Relaxed structures from a DFT study of the Ga vacancy at the threading mixed (a+c) dislocation in GaN (P63mc)

They can include metastable forms and reference structures, such as a clean host or a free molecule. Learned potentials proposed many of the starting structures, and made any amorphous part.

The defect in the dipole's cell (Ga335N336, net moment 1 μB), relaxed in r2SCAN:
671
Lattice="19.2073 -19.3712 2.4399 18.9034 19.3712 -3.2153 0 0 10.3674" pbc="T T T"
N 16.954 11.994 -1.865
N 21.725 9.21 -1.751
N 23.343 11.989 -1.779
N 15.472 14.848 -1.818
N 20.174 11.981 -1.75
N 18.725 14.767 -1.664
Ga 13.678 10.162 -1.553
N 21.921 14.76 -1.637
Ga 28.135 7.384 -1.454
N 17.445 17.573 -1.466
N 20.622 17.536 -1.446
Ga 16.899 10.117 -1.271
Ga 26.479 10.139 -1.343
Ga 15.338 12.95 -1.321
Ga 23.317 10.154 -1.155
Ga 24.948 12.906 -1.174
Ga 18.564 7.349 -1.124
Ga 21.785 7.384 -1.054
Ga 24.957 7.419 -1.146
Ga 20.126 10.13 -1.135
Ga 18.576 12.898 -1.128
Ga 21.78 12.904 -1.082
Ga 26.729 4.729 -1.041
Ga 17.152 15.701 -1.014
Ga 20.371 4.613 -0.884
Ga 23.574 4.645 -0.891
Ga 20.358 15.672 -0.946
Ga 35.303 1 -0.684
Ga 28.635 2.104 -0.703
Ga 19.075 18.455 -0.737
Ga 32.16 1.313 -0.632
Ga 19.159 1.824 -0.601
Ga 22.327 1.868 -0.596
Ga 25.495 1.919 -0.631
N 32.374 4.851 -0.619
Ga 21.069 -0.925 -0.277
Ga 24.231 -0.883 -0.296
Ga 27.375 -0.795 -0.313
N 7.061 4.64 -0.294
Ga 33.953 3.844 -0.247
Ga 12.851 0.542 -0.122
N 10.339 4.575 -0.12
N 8.85 7.394 -0.072
Ga 26.216 -3.629 0.032
Ga 9.876 0.844 0.026
Ga 3.551 0.922 0.03
Ga 6.721 0.914 0.028
N 31.308 -4.391 0.12
N 10.518 10.204 0.095
Ga 29.491 -3.561 0.244
Ga 5.419 3.696 0.243
N 12.114 7.324 0.215
Ga 16.793 -3.797 0.313
Ga 8.638 3.665 0.32
N 13.7 4.414 0.394
Ga 7.195 6.467 0.439
N 13.722 10.176 0.42
N 28.03 7.408 0.489
Ga 11.917 3.577 0.55
Ga 10.42 6.412 0.632
N 15.334 7.279 0.596
N 26.427 10.162 0.602
N 15.374 12.966 0.647
Ga 31.273 -6.294 0.723
N 12.198 -4.772 0.719
N 16.922 10.119 0.696
Ga 15.395 -6.587 0.816
N 18.58 7.327 0.84
N 24.924 7.409 0.802
N 20.125 10.131 0.823
N 23.293 10.161 0.796
N 18.575 12.914 0.832
N 24.902 12.937 0.775
N 10.641 -7.443 0.887
N 17.151 4.504 0.946
N 29.851 4.599 0.871
N 26.622 4.692 0.895
N 21.782 7.37 0.901
Ga 12.078 9.202 0.862
N 21.755 12.924 0.871
N 17.13 15.724 0.947
N 33.474 -1.636 0.985
Ga 13.671 6.286 1.014
Ga 29.656 6.545 0.979
N 20.323 15.701 1.011
N 20.39 4.58 1.076
N 23.559 4.617 1.063
Ga 28.041 9.238 1.085
Ga 13.696 12.05 1.07
Ga 13.842 -4.067 1.176
Ga 33.124 -3.52 1.234
N 28.684 1.972 1.234
Ga 15.279 9.17 1.191
N 19.033 18.491 1.217
N 7.559 -7.406 1.254
Ga 12.273 -6.584 1.328
N 9.223 -4.667 1.269
N 30.347 -0.84 1.319
N 35.325 1.034 1.275
N 32.152 1.334 1.326
N 25.537 1.874 1.331
N 16.026 1.63 1.367
N 19.187 1.779 1.358
N 22.358 1.832 1.362
Ga 16.962 6.4 1.418
Ga 26.534 6.531 1.398
Ga 18.518 9.198 1.415
Ga 24.894 9.246 1.378
Ga 16.935 11.979 1.35
Ga 15.449 14.798 1.391
Ga 10.703 -9.245 1.514
N 6.16 -4.615 1.499
Ga 28.163 3.797 1.519
Ga 21.729 9.224 1.478
Ga 20.161 11.975 1.476
Ga 23.346 11.99 1.454
N 11.202 -1.983 1.563
N 27.387 -0.861 1.642
Ga 15.646 3.499 1.618
Ga 20.208 6.45 1.574
Ga 23.395 6.478 1.563
Ga 18.701 14.744 1.556
Ga 21.902 14.745 1.592
N 8.054 -1.85 1.68
N 14.771 -1.358 1.71
N 17.915 -1.058 1.732
N 21.094 -0.965 1.68
N 24.256 -0.924 1.659
Ga 35.136 -0.85 1.712
N 34.009 3.885 1.687
Ga 9.167 -6.506 1.787
Ga 10.828 -3.821 1.847
N 4.89 -1.834 1.752
N 12.836 0.57 1.807
Ga 18.837 3.652 1.768
Ga 22.025 3.698 1.806
Ga 25.165 3.735 1.757
Ga 17.417 17.535 1.759
Ga 20.593 17.513 1.78
Ga 32.104 -0.548 1.875
N 19.876 -3.75 2.021
N 23.035 -3.712 1.952
N 26.242 -3.675 1.996
N 3.578 0.943 1.985
N 6.746 0.941 1.983
N 9.892 0.883 1.978
Ga 33.828 2.022 2.045
N 19.85 -14.725 2.147
N 23.041 -14.728 2.098
Ga 7.765 -3.709 2.134
Ga 17.686 0.827 2.12
Ga 20.826 0.91 2.103
Ga 23.997 0.951 2.085
Ga 27.203 1.018 2.06
Ga 30.471 2.058 2.061
N 30.688 4.062 2.055
N 21.605 -11.984 2.238
N 24.811 -11.972 2.235
N 23.257 -9.228 2.245
N 21.618 -6.489 2.18
N 24.812 -6.461 2.169
N 29.502 -3.587 2.198
N 5.446 3.721 2.202
N 16.687 -14.665 2.301
N 20.077 -9.25 2.332
N 26.478 -9.202 2.312
N 28.052 -6.407 2.324
N 16.771 -3.878 2.25
Ga 4.63 -3.695 2.251
Ga 14.657 0.578 2.258
N 8.67 3.7 2.283
N 18.44 -11.972 2.376
N 18.467 -6.538 2.357
Ga 19.564 -1.886 2.448
Ga 22.725 -1.841 2.401
Ga 25.882 -1.795 2.401
Ga 29.004 -1.713 2.393
Ga 12.884 -1.406 2.408
Ga 9.703 -1.002 2.382
Ga 6.515 -0.93 2.443
N 7.219 6.488 2.4
Ga 19.583 -18.443 2.488
Ga 16.398 -2.032 2.535
Ga 3.339 -0.923 2.474
N 11.95 3.596 2.509
Ga 32.452 4.717 2.527
N 16.918 -9.254 2.582
N 10.457 6.431 2.599
Ga 21.434 -15.681 2.689
N 15.282 -11.926 2.668
N 31.339 -6.299 2.701
Ga 21.491 -4.626 2.689
Ga 24.666 -4.588 2.673
Ga 11.56 1.7 2.711
Ga 2.025 1.849 2.702
Ga 8.376 1.818 2.716
Ga 5.198 1.851 2.694
Ga 18.255 -15.665 2.774
Ga 23.199 -12.91 2.827
Ga 23.23 -7.376 2.834
N 15.333 -6.552 2.755
Ga 27.912 -4.515 2.805
N 12.114 9.197 2.836
Ga 20.026 -12.922 2.895
Ga 21.679 -10.159 2.912
Ga 24.861 -10.13 2.897
Ga 20.079 -7.415 2.933
Ga 26.434 -7.335 2.897
Ga 18.387 -4.685 2.852
Ga 7.081 4.613 2.927
N 29.517 6.614 2.903
Ga 28.076 -10.117 3.029
N 13.768 -9.227 2.986
N 13.723 -3.772 2.993
N 13.736 6.3 2.992
N 27.963 9.253 3.032
N 13.717 12.062 3.044
Ga 16.88 -12.888 3.087
Ga 18.529 -10.169 3.076
Ga 29.675 -7.279 3.138
Ga 10.349 4.531 3.092
Ga 8.84 7.377 3.144
N 12.146 -11.867 3.183
Ga 16.958 -7.443 3.212
N 33.109 -3.53 3.188
N 15.31 9.169 3.164
N 12.206 -6.519 3.268
Ga 15.314 -4.715 3.319
N 26.465 6.487 3.348
N 24.857 9.231 3.325
Ga 10.484 10.19 3.307
N 16.956 11.99 3.318
Ga 15.388 -10.152 3.399
Ga 31.366 -4.438 3.356
N 28.073 3.741 3.444
N 16.988 6.378 3.384
Ga 12.076 7.296 3.425
N 18.531 9.192 3.378
N 21.718 9.213 3.432
N 20.172 11.982 3.434
N 23.339 11.993 3.405
N 15.479 14.835 3.362
Ga 13.752 -12.841 3.468
N 10.626 -9.197 3.453
N 15.552 3.522 3.546
N 20.194 6.426 3.532
N 23.352 6.446 3.515
N 18.726 14.765 3.519
N 21.92 14.761 3.547
Ga 13.756 4.421 3.639
Ga 29.596 4.853 3.588
Ga 13.678 10.16 3.631
Ga 13.833 -7.439 3.654
N 9.1 -6.458 3.729
N 35.091 -0.817 3.663
N 18.786 3.622 3.726
N 25.092 3.688 3.707
N 20.622 17.534 3.737
N 17.444 17.567 3.718
N 10.731 -3.733 3.783
N 32.053 -0.553 3.796
N 21.968 3.656 3.761
Ga 15.299 7.287 3.806
Ga 28.038 7.488 3.77
Ga 26.454 10.172 3.843
Ga 12.257 -10.102 3.86
Ga 16.897 10.115 3.913
Ga 15.341 12.943 3.863
Ga 12.346 -4.722 3.965
N 23.931 0.898 4.04
N 27.126 0.986 4.014
N 30.353 1.541 3.957
N 33.848 2.082 3.983
Ga 24.924 7.427 4.036
Ga 20.121 10.132 4.049
Ga 23.306 10.159 4.029
Ga 24.94 12.918 4.01
Ga 10.704 -7.411 4.133
N 7.697 -3.658 4.08
N 17.635 0.791 4.069
N 20.772 0.862 4.056
Ga 18.558 7.349 4.06
Ga 21.771 7.388 4.13
Ga 18.575 12.897 4.056
Ga 21.777 12.907 4.101
N 4.579 -3.657 4.203
Ga 33.442 -1.727 4.193
N 14.622 0.554 4.191
Ga 17.099 4.556 4.16
Ga 26.629 4.721 4.189
Ga 17.153 15.698 4.171
Ga 20.357 15.672 4.239
N 28.982 -1.719 4.32
N 12.829 -1.324 4.345
N 9.644 -0.95 4.342
Ga 20.354 4.613 4.301
Ga 23.526 4.65 4.302
N 19.607 -18.417 4.445
N 19.514 -1.937 4.403
N 22.676 -1.89 4.355
N 25.843 -1.843 4.356
N 3.29 -0.885 4.428
N 6.458 -0.884 4.399
Ga 19.074 18.453 4.446
Ga 7.585 -7.398 4.489
Ga 9.252 -4.687 4.512
N 16.396 -2.108 4.486
Ga 35.335 0.977 4.509
Ga 25.48 1.915 4.547
Ga 28.597 2.144 4.497
N 32.446 4.722 4.548
N 21.455 -15.658 4.643
N 21.446 -4.663 4.641
N 24.646 -4.617 4.633
Ga 32.245 1.253 4.556
Ga 15.996 1.712 4.588
Ga 19.156 1.823 4.582
N 5.158 1.89 4.649
Ga 22.321 1.865 4.586
N 18.275 -15.634 4.724
Ga 6.153 -4.627 4.733
Ga 30.311 -0.447 4.684
N 11.498 1.782 4.67
N 1.987 1.886 4.655
N 8.338 1.866 4.673
N 20.027 -12.902 4.844
N 23.212 -12.892 4.781
N 23.215 -7.388 4.79
N 18.315 -4.738 4.797
N 27.922 -4.54 4.773
Ga 11.149 -2.067 4.796
N 21.67 -10.153 4.863
N 24.871 -10.123 4.855
N 20.04 -7.431 4.88
N 26.445 -7.342 4.861
Ga 8.022 -1.881 4.906
Ga 14.74 -1.279 4.947
Ga 21.067 -0.927 4.907
Ga 24.227 -0.888 4.891
Ga 27.359 -0.794 4.881
Ga 34.102 3.807 4.885
N 7.064 4.64 4.889
N 16.868 -12.857 5.03
N 18.501 -10.163 5.021
N 28.102 -10.114 4.995
Ga 4.861 -1.855 4.979
Ga 17.892 -0.996 4.954
N 29.712 -7.291 5.111
Ga 12.851 0.542 5.061
N 10.34 4.576 5.064
N 8.852 7.396 5.112
Ga 18.068 -17.498 5.191
N 16.895 -7.467 5.155
Ga 23.011 -3.68 5.18
Ga 26.213 -3.629 5.22
Ga 9.877 0.843 5.21
Ga 3.556 0.919 5.214
Ga 6.723 0.913 5.212
Ga 23.075 -14.753 5.325
N 15.34 -10.153 5.341
N 15.202 -4.802 5.256
N 31.312 -4.4 5.301
Ga 19.863 -3.712 5.254
N 10.518 10.207 5.279
Ga 19.901 -14.757 5.375
N 13.702 -12.797 5.429
Ga 21.617 -6.466 5.412
Ga 24.796 -6.434 5.395
Ga 29.502 -3.563 5.433
Ga 5.424 3.696 5.427
N 12.114 7.325 5.399
Ga 16.762 -14.703 5.518
Ga 21.634 -11.996 5.469
Ga 24.821 -11.981 5.46
Ga 23.263 -9.22 5.474
Ga 26.465 -9.195 5.534
Ga 28.02 -6.38 5.544
Ga 16.794 -3.796 5.496
Ga 8.64 3.665 5.504
N 29.562 4.823 5.507
Ga 18.488 -11.995 5.611
Ga 20.103 -9.245 5.567
N 13.762 -7.463 5.594
Ga 18.49 -6.513 5.597
N 13.698 4.416 5.576
Ga 7.197 6.468 5.623
N 13.722 10.177 5.604
Ga 11.917 3.578 5.734
N 28.019 7.466 5.709
N 12.191 -10.101 5.8
Ga 16.968 -9.271 5.822
Ga 31.189 4.018 5.79
Ga 10.421 6.412 5.816
N 15.334 7.279 5.78
N 26.421 10.179 5.789
N 15.376 12.966 5.831
Ga 15.356 -11.98 5.901
Ga 31.274 -6.298 5.909
N 12.2 -4.763 5.904
N 16.922 10.119 5.88
Ga 15.396 -6.581 5.999
N 18.579 7.328 6.024
N 24.918 7.413 5.981
Ga 12.079 9.204 6.046
N 20.125 10.131 6.007
N 23.291 10.163 5.98
N 18.575 12.915 6.017
N 24.899 12.944 5.96
N 10.636 -7.422 6.072
N 17.152 4.504 6.131
N 26.678 4.683 6.137
N 21.782 7.371 6.086
N 21.754 12.926 6.056
N 17.131 15.727 6.133
Ga 13.841 -9.254 6.228
N 33.473 -1.67 6.15
Ga 13.671 6.286 6.197
Ga 29.651 6.594 6.165
N 20.323 15.703 6.195
N 20.392 4.58 6.262
N 23.565 4.621 6.253
Ga 28.036 9.278 6.292
Ga 13.696 12.052 6.254
Ga 12.259 -11.884 6.436
N 7.549 -7.384 6.434
Ga 13.844 -4.059 6.361
Ga 33.131 -3.542 6.418
N 28.659 2.077 6.441
Ga 15.279 9.17 6.375
N 19.035 18.495 6.4
Ga 12.273 -6.575 6.512
N 9.222 -4.658 6.453
N 35.352 1.024 6.464
N 32.275 1.283 6.469
N 19.186 1.779 6.542
N 22.354 1.833 6.544
N 25.517 1.877 6.502
Ga 16.936 11.979 6.535
N 30.286 -0.503 6.603
N 16.026 1.63 6.55
Ga 16.963 6.4 6.602
Ga 26.53 6.539 6.58
Ga 18.518 9.198 6.6
Ga 24.893 9.249 6.562
Ga 23.345 11.992 6.639
Ga 15.451 14.799 6.577
Ga 10.685 -9.221 6.694
N 6.157 -4.607 6.682
N 11.201 -1.979 6.747
Ga 21.728 9.224 6.663
Ga 20.161 11.976 6.66
Ga 18.701 14.746 6.74
N 24.253 -0.921 6.845
N 27.376 -0.834 6.825
Ga 15.65 3.497 6.805
Ga 28.339 3.927 6.821
N 34.138 3.866 6.822
Ga 20.208 6.45 6.759
Ga 23.397 6.48 6.752
Ga 21.901 14.747 6.776
N 4.889 -1.832 6.935
N 8.053 -1.846 6.864
N 14.77 -1.36 6.893
N 17.914 -1.058 6.916
N 21.092 -0.965 6.864
Ga 35.131 -0.853 6.892
Ga 25.19 3.738 6.934
Ga 17.421 17.543 6.942
Ga 9.161 -6.495 6.972
Ga 10.827 -3.816 7.031
Ga 32.109 -0.59 7.04
N 12.836 0.572 6.991
Ga 18.84 3.652 6.953
Ga 22.032 3.699 6.992
Ga 20.593 17.516 6.964
N 18.037 -17.459 7.143
N 23.036 -3.711 7.136
N 19.876 -3.751 7.205
N 26.245 -3.666 7.181
N 3.583 0.943 7.169
N 6.748 0.942 7.166
N 9.892 0.885 7.162
Ga 27.186 1.056 7.221
Ga 30.422 1.567 7.229
Ga 33.844 2.029 7.242
N 19.873 -14.724 7.325
N 23.049 -14.727 7.28
Ga 7.762 -3.704 7.319
Ga 17.686 0.826 7.304
Ga 20.825 0.911 7.286
Ga 23.992 0.955 7.27
N 21.612 -11.982 7.421
N 24.814 -11.97 7.418
N 23.26 -9.226 7.428
N 21.619 -6.488 7.364
N 24.815 -6.457 7.353
N 16.772 -3.879 7.434
Ga 4.627 -3.69 7.435
N 29.512 -3.553 7.373
Ga 14.657 0.578 7.442
N 5.452 3.721 7.385
N 16.749 -14.653 7.457
N 20.081 -9.249 7.514
N 26.48 -9.197 7.496
N 18.468 -6.539 7.541
N 28.056 -6.395 7.508
Ga 29.048 -1.655 7.515
N 8.673 3.701 7.467
N 18.452 -11.971 7.556
Ga 19.563 -1.886 7.632
Ga 22.725 -1.84 7.584
Ga 25.888 -1.784 7.587
Ga 12.882 -1.402 7.592
Ga 9.702 -1 7.566
Ga 6.514 -0.928 7.627
N 31.153 3.612 7.596
N 7.222 6.488 7.584
Ga 19.596 -18.449 7.673
Ga 16.397 -2.033 7.72
Ga 3.339 -0.922 7.657
N 11.952 3.597 7.693
N 15.304 -11.946 7.844
N 16.92 -9.26 7.765
N 10.458 6.431 7.783
Ga 21.448 -15.683 7.871
N 15.336 -6.553 7.938
N 31.34 -6.294 7.887
Ga 21.493 -4.625 7.873
Ga 24.671 -4.583 7.856
Ga 11.561 1.701 7.895
Ga 2.03 1.848 7.886
Ga 8.377 1.819 7.9
Ga 5.2 1.852 7.878
Ga 32.719 4.701 7.879
Ga 18.296 -15.669 7.953
Ga 23.204 -12.91 8.01
Ga 23.232 -7.373 8.018
Ga 18.387 -4.687 8.035
Ga 27.929 -4.492 7.984
N 12.116 9.197 8.02
Ga 20.038 -12.922 8.077
Ga 21.683 -10.157 8.095
Ga 24.864 -10.128 8.081
Ga 20.081 -7.414 8.116
Ga 26.439 -7.328 8.08
Ga 7.084 4.613 8.111
N 29.634 6.391 8.12
Ga 28.077 -10.115 8.212
N 13.779 -9.229 8.168
N 13.726 -3.773 8.18
N 13.738 6.3 8.176
N 27.998 9.198 8.231
N 13.717 12.065 8.227
Ga 16.91 -12.89 8.277
Ga 18.535 -10.168 8.259
Ga 29.676 -7.274 8.321
Ga 10.35 4.531 8.276
Ga 8.841 7.377 8.328
N 15.311 9.17 8.348
N 12.183 -11.876 8.371
Ga 16.959 -7.446 8.395
N 33.117 -3.533 8.374
N 12.212 -6.52 8.451
Ga 15.316 -4.718 8.503
Ga 31.369 -4.428 8.541
N 26.494 6.485 8.515
N 24.869 9.223 8.508
Ga 10.485 10.191 8.49
Ga 13.794 -12.837 8.636
Ga 15.395 -10.158 8.581
N 10.635 -9.198 8.635
N 16.992 6.379 8.569
Ga 12.077 7.297 8.609
N 18.533 9.193 8.562
N 15.558 3.522 8.732
N 20.203 6.426 8.717
N 23.375 6.446 8.703
Ga 13.838 -7.441 8.838
N 35.099 -0.808 8.845
N 28.375 3.866 8.803
Ga 13.76 4.422 8.823
N 9.104 -6.458 8.915
N 18.798 3.624 8.911
N 21.998 3.661 8.947
N 25.168 3.691 8.88
Ga 12.27 -10.101 9.043
N 10.733 -3.733 8.967
N 32.093 -0.558 8.975
Ga 15.302 7.288 8.99
Ga 12.348 -4.722 9.148
Ga 30.209 4.595 9.072
N 20.776 0.866 9.24
N 23.94 0.908 9.227
N 27.125 1.002 9.182
N 30.287 1.334 9.155
N 33.797 2.103 9.196
Ga 10.71 -7.41 9.315
N 7.698 -3.657 9.265
N 17.637 0.792 9.254
Ga 17.106 4.557 9.344
N 4.578 -3.654 9.388
Ga 33.464 -1.718 9.386
N 14.623 0.555 9.375
N 22.68 -1.886 9.539
N 25.847 -1.836 9.542
N 28.964 -1.772 9.483
N 12.829 -1.323 9.528
N 9.644 -0.949 9.526
N 19.62 -18.422 9.628
N 19.516 -1.935 9.587
N 3.29 -0.883 9.612
N 6.457 -0.883 9.583
Ga 7.582 -7.387 9.678
Ga 9.254 -4.686 9.696
N 16.396 -2.108 9.671
N 21.472 -15.659 9.826
N 21.447 -4.661 9.825
N 24.646 -4.615 9.816
Ga 30.329 -0.526 9.782
Ga 15.998 1.712 9.773
N 1.979 1.887 9.84
N 5.155 1.89 9.833
N 18.321 -15.64 9.904
Ga 6.152 -4.623 9.918
N 11.498 1.782 9.854
N 8.337 1.866 9.857
N 20.039 -12.902 10.028
N 23.218 -12.892 9.965
N 21.674 -10.151 10.047
N 24.872 -10.123 10.039
N 23.216 -7.386 9.973
N 26.444 -7.344 10.044
N 18.315 -4.737 9.98
N 27.919 -4.548 9.955
Ga 11.15 -2.066 9.979
N 20.042 -7.428 10.064
Ga 8.022 -1.88 10.09
Ga 14.74 -1.279 10.131
Ga 17.892 -0.996 10.138
N 16.896 -12.859 10.22
N 18.508 -10.16 10.204
N 28.103 -10.113 10.179
Ga 4.86 -1.853 10.163
N 16.897 -7.467 10.338
N 29.712 -7.29 10.295
Ga 18.08 -17.502 10.374
N 15.202 -4.808 10.44
Ga 19.863 -3.711 10.437
Ga 23.012 -3.677 10.363
Ga 23.083 -14.753 10.51
N 15.35 -10.155 10.521
Ga 19.924 -14.756 10.563
N 13.758 -12.833 10.564
Ga 24.824 -11.98 10.643
Ga 21.619 -6.464 10.596
Ga 24.797 -6.433 10.578
Ga 16.825 -14.707 10.719
Ga 21.641 -11.994 10.654
Ga 23.265 -9.218 10.658
Ga 26.466 -9.196 10.717
Ga 28.018 -6.383 10.724
Ga 18.504 -11.99 10.798
Ga 20.107 -9.242 10.751
N 13.762 -7.475 10.778
Ga 18.491 -6.511 10.781
N 12.203 -10.14 10.981
Ga 16.973 -9.27 11.006
Ga 15.377 -11.977 11.09
Ga 13.843 -9.269 11.413
Ga 12.291 -11.94 11.602
N 18.02 -17.454 12.327
